Relaxed surfaces of ZrO2 (Pa-3)

Miller indices refer to the conventional cell with roughly a = 5.2 Å. A slab's termination, or an adsorbate's site, needn't be the most stable one. Unless it was free, the lattice is the bulk crystal's, which may come from another functional.

A (111) slab (32 O and 16 Zr atoms), relaxed in r2SCAN with the first 18 atoms held:
48
Lattice="7.3498 0 0 3.6749 6.3651 0 0 0 25.9507" pbc="T T F"
O 3.675 2.122 11.398
Zr 0 0 11.475
Zr 3.675 0 11.475
Zr 1.837 3.183 11.475
Zr 5.512 3.183 11.475
O 7.35 4.243 11.552
O 1.837 0.426 12.45
O 6.062 1.378 12.45
O 3.125 4.561 12.45
O 8.638 2.865 13.501
O 5.512 3.817 13.501
O 7.899 6.048 13.501
O 0 0 14.399
Zr 1.837 1.061 14.476
Zr 5.512 1.061 14.476
Zr 3.675 4.243 14.476
Zr 7.35 4.243 14.476
O 3.675 2.122 14.553
O 5.005 0.824 7.437
O 1.886 1.619 7.437
O 4.134 3.922 7.437
O 7.35 4.243 7.946
Zr 3.675 2.122 8.172
Zr 7.733 2.208 8.578
Zr 5.396 4.929 8.578
Zr 8.921 5.593 8.578
O 0 0 8.708
O 3.36 0.11 9.364
O 5.575 2.855 9.364
O 2.09 3.4 9.364
O 7.848 1.823 10.582
O 5.004 5.022 10.582
O 9.197 5.885 10.582
O 6.852 2.421 15.369
O 9.177 4.723 15.369
O 6.02 5.586 15.369
O 5.26 0.843 16.586
O 1.775 1.388 16.586
O 3.99 4.133 16.586
O 7.35 4.243 17.242
Zr 6.967 2.035 17.373
Zr 9.454 5.016 17.373
Zr 5.629 5.679 17.373
Zr 3.675 2.122 17.779
O 0 0 18.004
O 3.216 0.321 18.513
O 5.464 2.625 18.513
O 2.345 3.419 18.513

A (221) slab (48 O and 24 Zr atoms), relaxed in r2SCAN with the first 28 atoms held:
72
Lattice="7.3498 0 0 3.6749 11.0247 0 0 0 25.9124" pbc="T T F"
O 7.899 8.821 10.965
O 6.062 4.041 11.224
O 3.675 0.429 11.313
O 1.837 3.125 11.483
Zr 5.512 10.412 11.527
Zr 9.187 10.412 11.527
O 5.512 6.674 11.572
O 3.675 9.37 11.742
O 8.638 5.758 11.831
O 6.8 0.979 12.09
Zr 3.675 7.35 12.394
Zr 7.35 7.35 12.394
O 4.225 2.696 12.697
O 3.675 5.329 13.045
O 6.062 8.941 12.956
O 9.187 8.025 13.215
O 1.837 0.55 13.304
Zr 1.837 4.287 13.26
Zr 5.512 4.287 13.26
O 7.35 3.246 13.474
O 8.638 10.658 13.563
O 6.8 5.879 13.822
Zr 3.675 1.225 14.126
Zr 7.35 1.225 14.126
O 4.225 7.596 14.429
O 2.387 2.816 14.689
O 3.675 10.229 14.777
O 5.512 1.9 14.948
O 4.4 9.507 7.287
O 7.187 0.923 7.745
O 7.395 10.068 7.725
Zr 1.694 0.036 8.201
Zr 5.314 0.516 8.241
O 4.966 6.735 8.256
O 9.257 7.323 8.35
O 3.364 1.477 8.419
Zr 3.795 8.248 8.616
Zr 7.704 8.499 8.98
O 8.027 3.88 9.241
O 9.487 9.89 9.347
O 5.518 9.418 9.607
O 3.618 4.269 9.683
O 7.216 6.54 9.667
Zr 9.015 5.53 9.767
O 5.507 1.663 9.876
Zr 5.185 5.618 9.908
O 1.409 0.969 10.082
Zr 3.38 2.285 10.362
O 3.384 6.805 10.385
Zr 7.313 2.568 10.608
O 1.822 5.14 15.139
O 7.376 8.296 15.148
Zr 9.346 9.053 15.131
Zr 5.475 9.016 15.217
O 4.957 4.45 15.359
O 6.651 10.956 15.708
Zr 7.52 6.335 15.797
Zr 3.867 6.127 16.04
O 7.753 1.801 16.214
O 9.412 7.321 16.24
Zr 1.965 3.555 16.518
O 5.685 6.875 16.518
Zr 5.829 2.94 16.642
O 9.075 10.19 16.845
O 7.369 4.363 16.9
O 3.714 2.354 16.965
O 4.507 9.294 16.955
Zr 0.16 0.087 17.364
O 3.108 4.913 17.417
Zr 3.806 0.441 17.462
O 5.855 1.373 18.015
O 1.936 0.428 18.29
